Relaxed structures: In0.4375Ga0.5625As/In0.4375Al0.5625As on In0.375Al0.625As(001)

Each layer is strained to the substrate's lattice, and an alloy is one quasirandom cell.

A superlattice of the two layers (Al14As48Ga14In20), relaxed in r2SCAN:
96
Lattice="8.235 0 0 0 8.235 0 0 0 35.1632" pbc="T T T"
In 8.202 4.155 0.734
In 8.203 8.197 0.739
Ga 4.151 4.149 0.761
Ga 4.153 8.199 0.804
As 2.157 4.203 2.17
As 2.139 8.149 2.207
As 6.076 4.131 2.275
As 6.099 8.223 2.312
Ga 2.109 6.159 3.645
In 2.1 2.075 3.687
Ga 6.123 2.077 3.672
Ga 6.131 6.16 3.677
As 0.006 6.093 4.979
As 8.12 2.153 5.09
As 4.116 6.175 5.106
As 4.225 2.055 5.218
Ga 4.144 4.151 6.532
Ga 8.192 4.16 6.508
Ga 4.155 8.197 6.542
In 8.2 8.204 6.536
As 2.058 4.119 7.845
As 2.167 0.004 7.943
As 6.159 4.225 7.962
As 6.069 8.133 8.059
In 2.126 2.09 9.497
In 6.123 2.086 9.502
In 2.114 6.151 9.493
Ga 6.123 6.155 9.496
As 8.13 6.169 10.88
As 0.009 2.063 10.998
As 4.225 6.151 11.072
As 4.124 2.076 11.192
Ga 4.158 4.15 12.535
In 8.199 4.154 12.532
Ga 4.158 8.196 12.502
In 8.2 8.195 12.515
As 2.172 8.121 13.934
As 6.066 0.002 14.046
As 2.168 4.228 13.955
As 6.069 4.112 14.069
In 2.131 2.051 15.411
Ga 2.143 6.181 15.429
Ga 6.11 6.181 15.425
Ga 6.092 2.051 15.453
As 8.233 6.182 16.68
As 8.142 2.052 16.783
As 4.14 6.185 16.928
As 4.2 2.046 17.032
Al 4.149 4.144 18.341
In 8.196 4.152 18.323
In 8.198 8.199 18.332
Al 4.151 8.204 18.382
As 2.158 4.209 19.754
As 2.143 8.143 19.793
As 6.066 4.131 19.866
As 6.087 8.222 19.904
Al 2.102 6.158 21.235
In 2.104 2.074 21.271
Al 6.131 2.076 21.251
Al 6.134 6.16 21.263
As 0.004 6.077 22.561
As 8.121 2.156 22.675
As 4.113 6.174 22.69
As 4.237 2.058 22.805
Al 4.143 4.149 24.116
Al 8.199 4.152 24.103
Al 4.147 8.202 24.118
In 8.196 8.2 24.115
As 2.061 4.12 25.425
As 2.164 0.002 25.522
As 6.162 4.231 25.538
As 6.059 8.127 25.636
In 2.117 2.087 27.078
In 6.124 2.085 27.075
In 2.114 6.151 27.081
Al 6.13 6.154 27.078
As 8.13 6.169 28.468
As 0.003 2.064 28.583
As 4.235 6.154 28.655
As 4.121 2.074 28.769
Al 4.149 4.146 30.103
In 8.195 4.153 30.124
Al 4.15 8.201 30.071
In 8.197 8.197 30.106
As 2.172 4.234 31.536
As 2.176 8.118 31.514
As 6.049 0.004 31.631
As 6.05 4.112 31.653
In 2.134 2.052 32.992
Al 6.101 2.051 33.03
Al 2.135 6.183 33.013
Al 6.114 6.182 33
As 8.231 6.181 34.245
As 8.144 2.054 34.358
As 4.141 6.186 34.495
As 4.208 2.046 34.606
